Relaxed structures: P63/mmc Lu(0001) on P-3m1 ZrTe2(0001)

9 cells of Lu(0001) on 7 of ZrTe2(0001), with [2-1-10] along [5-4-10]; the film is strained by +0.5% and +0.5% in the plane and −0.2% along its normal. The learned potential PET-MAD placed the film on the substrate, for up to three pairs of terminations. DFT then relaxed up to 6 Å on each side of the interface, with the rest of the substrate held and the rest of the film rigid, and the same atoms of each slab alone.

The interface (Lu45Te28Zr14), relaxed in r2SCAN+rVV10:
87
Lattice="-1.9943 10.3625 0 -7.977 -6.9083 0 0 0 38.4" pbc="T T F"
Te -7.983 -2.308 7.479
Te -3.995 -2.308 7.479
Te -5.989 1.147 7.479
Te -2.001 1.147 7.479
Te -7.983 4.601 7.479
Te -3.995 4.601 7.479
Te -2.001 8.055 7.479
Zr -5.996 -3.469 9.247
Zr -7.99 -0.015 9.247
Zr -4.002 -0.015 9.247
Zr -5.996 3.439 9.247
Zr -2.007 3.439 9.247
Zr -4.002 6.893 9.247
Zr -2.007 10.347 9.247
Te -7.989 -4.609 11.009
Te -5.995 -1.155 11.009
Te -2.006 -1.155 11.009
Te -7.989 2.299 11.009
Te -4 2.299 11.009
Te -5.995 5.753 11.009
Te -2.006 5.753 11.009
Te -7.97 -2.336 14.147
Te -5.92 1.192 14.21
Te -2.022 1.156 14.165
Te -8.042 4.624 14.195
Te -3.977 4.628 14.167
Te -1.986 8 14.216
Te -3.986 -2.306 14.299
Zr -7.869 -0.06 15.882
Zr -0.082 -0.029 15.908
Zr -1.994 3.47 15.897
Zr -5.992 3.577 15.902
Zr -6.034 -3.451 15.98
Zr -3.95 0.038 15.998
Zr -3.96 6.881 15.995
Te -7.972 2.29 17.645
Te -8.105 -4.667 17.814
Te -1.955 -1.245 17.844
Te -5.907 -1.073 17.829
Te -3.991 2.471 17.812
Te -1.85 5.692 17.807
Te -6.099 5.806 17.841
Lu -3.975 -2.255 20.053
Lu -1.975 3.498 20.066
Lu -6.507 -4.51 20.297
Lu -7.471 -1.067 20.31
Lu -1.194 0.19 20.301
Lu -4.652 1.077 20.322
Lu -5.237 4.484 20.309
Lu -2.732 7.046 20.276
Lu -7.957 2.361 20.542
Lu -7.977 -3.051 22.882
Lu -5.329 -0.776 22.922
Lu -2.648 1.609 22.891
Lu -3.274 5.032 22.875
Lu -6.575 6.182 22.915
Lu -3.999 8.531 22.907
Lu -8.671 0.395 23
Lu -5.914 2.706 23.011
Lu -9.291 3.933 23.006
Lu -6.632 -4.569 25.649
Lu -3.973 -2.267 25.649
Lu -7.297 -1.115 25.649
Lu -1.314 0.036 25.649
Lu -4.638 1.187 25.649
Lu -7.961 2.339 25.649
Lu -1.979 3.49 25.649
Lu -5.302 4.641 25.649
Lu -2.643 6.944 25.649
Lu -7.962 -3.036 28.355
Lu -5.303 -0.733 28.355
Lu -8.627 0.419 28.355
Lu -2.644 1.57 28.355
Lu -5.968 2.721 28.355
Lu -9.292 3.873 28.355
Lu -3.309 5.024 28.355
Lu -6.633 6.176 28.355
Lu -3.974 8.478 28.355
Lu -6.641 -4.581 30.973
Lu -3.982 -2.278 30.973
Lu -7.306 -1.126 30.973
Lu -1.323 0.025 30.973
Lu -4.646 1.176 30.973
Lu -7.97 2.328 30.973
Lu -1.988 3.479 30.973
Lu -5.311 4.63 30.973
Lu -2.652 6.933 30.973

The strained slab of P63/mmc Lu(0001) alone (Lu45), relaxed in r2SCAN+rVV10:
45
Lattice="-1.9943 10.3625 0 -7.977 -6.9083 0 0 0 24" pbc="T T F"
Lu -6.614 -4.557 6.61
Lu -3.955 -2.254 6.609
Lu -7.279 -1.103 6.61
Lu -1.296 0.049 6.611
Lu -4.62 1.201 6.611
Lu -7.944 2.352 6.615
Lu -1.961 3.503 6.61
Lu -5.284 4.655 6.61
Lu -2.625 6.957 6.61
Lu -7.942 -3.02 9.283
Lu -5.282 -0.717 9.283
Lu -8.607 0.434 9.284
Lu -2.624 1.586 9.283
Lu -5.947 2.737 9.284
Lu -9.271 3.889 9.284
Lu -3.288 5.04 9.283
Lu -6.613 6.192 9.283
Lu -3.953 8.494 9.283
Lu -6.613 -4.56 12.003
Lu -3.954 -2.257 12.003
Lu -7.278 -1.106 12.003
Lu -1.295 0.045 12.003
Lu -4.619 1.197 12.003
Lu -7.943 2.348 12.003
Lu -1.96 3.5 12.003
Lu -5.284 4.651 12.003
Lu -2.625 6.954 12.003
Lu -7.944 -3.026 14.709
Lu -5.285 -0.723 14.709
Lu -8.608 0.428 14.709
Lu -2.626 1.579 14.709
Lu -5.949 2.731 14.709
Lu -9.273 3.882 14.709
Lu -3.291 5.034 14.709
Lu -6.614 6.185 14.709
Lu -3.955 8.488 14.709
Lu -6.622 -4.571 17.327
Lu -3.963 -2.268 17.327
Lu -7.287 -1.117 17.327
Lu -1.304 0.034 17.327
Lu -4.628 1.186 17.327
Lu -7.952 2.337 17.327
Lu -1.969 3.489 17.327
Lu -5.293 4.64 17.327
Lu -2.634 6.943 17.327
